Relaxed surfaces of Mo (Im-3m)

Miller indices refer to the conventional cell with roughly a = 3.1 Å. A slab's termination, or an adsorbate's site, needn't be the most stable one. Unless it was free, the lattice is the bulk crystal's, which may come from another functional.

A (211) slab (Mo12), relaxed in r2SCAN:
12
Lattice="2.7288 0 0 0 4.4561 0 0 0 28.7299" pbc="T T F"
Mo 2.672 0 7.486
Mo 0.872 2.228 8.557
Mo 1.856 0 9.851
Mo 0.011 2.228 11.133
Mo 0.909 0 12.463
Mo 1.803 2.228 13.723
Mo 0.016 0 15.007
Mo 0.91 2.228 16.267
Mo 1.808 0 17.597
Mo 2.692 2.228 18.879
Mo 0.947 0 20.173
Mo 1.876 2.228 21.244

A (110) slab (Mo7), relaxed in r2SCAN:
7
Lattice="2.7288 0 0 -0.9096 2.5727 0 0 0 27.9482" pbc="T T F"
Mo 0 0 7.383
Mo 0.91 1.286 9.503
Mo 0 0 11.744
Mo 0.91 1.286 13.974
Mo 0 0 16.205
Mo 0.91 1.286 18.445
Mo 0 0 20.565

A (411) slab (Mo21), relaxed in r2SCAN:
21
Lattice="4.4561 0 0 -2.228 4.7264 0 0 0 29.4336" pbc="T T F"
Mo 2.228 4.661 7.498
Mo 2.228 2.211 8.139
Mo 0 4.221 8.761
Mo 0 1.583 9.457
Mo 2.228 3.645 10.286
Mo 2.228 1.036 11.011
Mo 0 3.149 11.75
Mo 0 0.533 12.479
Mo 2.228 2.631 13.243
Mo 2.228 0.003 13.98
Mo 0 2.101 14.717
Mo 2.228 4.198 15.454
Mo 2.228 1.571 16.19
Mo 0 3.668 16.955
Mo 0 1.052 17.684
Mo 2.228 3.166 18.423
Mo 2.228 0.556 19.148
Mo 0 2.618 19.976
Mo 2.228 4.707 20.673
Mo 2.228 1.99 21.295
Mo 0 4.266 21.936

A (431) slab (Mo25), relaxed in r2SCAN:
25
Lattice="2.7288 0 0 0.9096 9.2761 0 0 0 29.4107" pbc="T T F"
Mo 3.614 9.195 7.494
Mo 1.758 6.772 8.019
Mo 2.715 4.273 8.609
Mo 0.887 1.8 9.102
Mo 2.742 8.563 9.766
Mo 0.906 6.062 10.37
Mo 1.844 3.563 10.984
Mo 2.739 1.081 11.597
Mo 1.813 7.844 12.252
Mo 2.715 5.337 12.855
Mo 0.904 2.842 13.474
Mo 1.806 0.355 14.094
Mo 0.91 7.135 14.705
Mo 1.832 4.64 15.317
Mo 2.735 2.153 15.937
Mo 1.833 8.934 16.555
Mo 2.735 6.427 17.158
Mo 0.899 3.914 17.814
Mo 1.794 1.431 18.427
Mo 0.913 8.209 19.04
Mo 1.806 5.708 19.645
Mo 2.752 3.195 20.308
Mo 0.924 0.722 20.802
Mo 2.79 7.499 21.392
Mo 0.934 5.075 21.916

A (431) slab (Mo50), relaxed in r2SCAN:
50
Lattice="2.7288 0 0 -0.9096 18.5521 0 0 0 30.0287" pbc="T T F"
Mo 1.783 18.459 7.494
Mo -0.04 16.029 8.036
Mo 1.78 6.717 8.104
Mo -0.057 4.249 8.615
Mo 0.91 13.566 8.622
Mo 0.908 1.779 9.108
Mo 1.789 11.073 9.226
Mo -0.022 8.579 9.713
Mo 0.925 17.834 9.766
Mo 0.936 6.067 10.359
Mo 1.817 15.327 10.388
Mo 1.845 3.569 10.971
Mo 0.001 12.831 10.998
Mo 0.022 1.072 11.605
Mo 0.929 10.345 11.592
Mo 1.833 7.855 12.201
Mo -0.001 17.121 12.261
Mo -0.004 5.345 12.854
Mo 0.901 14.612 12.874
Mo 0.901 2.841 13.473
Mo 1.811 12.114 13.473
Mo 1.806 0.349 14.099
Mo -0.004 9.624 14.087
Mo 0.896 7.137 14.696
Mo 1.819 16.408 14.72
Mo 1.819 4.641 15.308
Mo 0.014 13.913 15.333
Mo 0.013 2.148 15.93
Mo 0.913 11.425 15.942
Mo 1.828 8.936 16.556
Mo 0.009 18.208 16.556
Mo 0.009 6.438 17.155
Mo 0.914 15.705 17.175
Mo 0.911 3.929 17.768
Mo 1.806 13.195 17.828
Mo 1.797 1.425 18.424
Mo -0.019 10.704 18.436
Mo 0.908 8.218 19.03
Mo 1.793 17.48 19.058
Mo 1.821 5.723 19.641
Mo -0.026 14.983 19.669
Mo -0.015 3.216 20.262
Mo 0.932 12.47 20.316
Mo 1.85 9.976 20.803
Mo 0.911 0.718 20.92
Mo -0.001 7.483 21.407
Mo 0.966 16.8 21.414
Mo 1.858 14.333 21.924
Mo 0.95 5.021 21.992
Mo 1.856 2.59 22.535

A (321) slab (Mo36), relaxed in r2SCAN:
36
Lattice="2.7288 0 0 0.9096 13.6135 0 0 0 29.7381" pbc="T T F"
Mo 3.605 13.552 7.517
Mo 2.668 4.331 8.316
Mo 1.767 11.18 8.252
Mo 0.866 1.939 8.958
Mo 2.71 8.755 9.061
Mo 0.891 6.341 9.763
Mo 2.742 13.12 9.834
Mo 1.852 3.898 10.636
Mo 0.904 10.689 10.659
Mo 2.741 1.467 11.494
Mo 1.84 8.255 11.49
Mo 2.728 5.833 12.309
Mo 1.816 12.631 12.382
Mo 0.898 3.399 13.203
Mo 2.717 10.194 13.19
Mo 1.806 0.972 14.039
Mo 0.908 7.771 14.032
Mo 1.798 5.352 14.853
Mo 0.93 12.151 14.885
Mo 2.742 2.918 15.699
Mo 1.82 9.732 15.706
Mo 0.922 0.49 16.535
Mo 2.74 7.31 16.548
Mo 0.913 4.872 17.357
Mo 2.729 11.67 17.43
Mo 1.807 2.423 18.244
Mo 0.888 9.248 18.248
Mo 1.825 6.814 19.079
Mo 3.605 13.605 19.102
Mo 2.715 4.384 19.905
Mo 1.838 11.162 19.975
Mo 2.748 8.748 20.677
Mo 0.953 1.951 20.78
Mo 2.789 13.172 21.423
Mo 0.962 6.323 21.486
Mo 1.853 3.951 22.221

A (321) slab (Mo18), relaxed in r2SCAN:
18
Lattice="2.7288 0 0 -0.9096 6.8068 0 0 0 28.896" pbc="T T F"
Mo 1.768 6.768 7.501
Mo -0.058 4.361 8.234
Mo 0.892 1.948 8.94
Mo 0.925 6.322 9.805
Mo 1.84 3.892 10.643
Mo 0.015 1.457 11.49
Mo -0.014 5.827 12.36
Mo 0.903 3.392 13.194
Mo 1.811 0.975 14.038
Mo 1.828 5.345 14.858
Mo 0.007 2.929 15.702
Mo 0.924 0.494 16.536
Mo 0.894 4.863 17.406
Mo 1.798 2.428 18.253
Mo 1.804 6.805 19.091
Mo 0.017 4.373 19.956
Mo 0.968 1.959 20.662
Mo 0.961 6.36 21.395
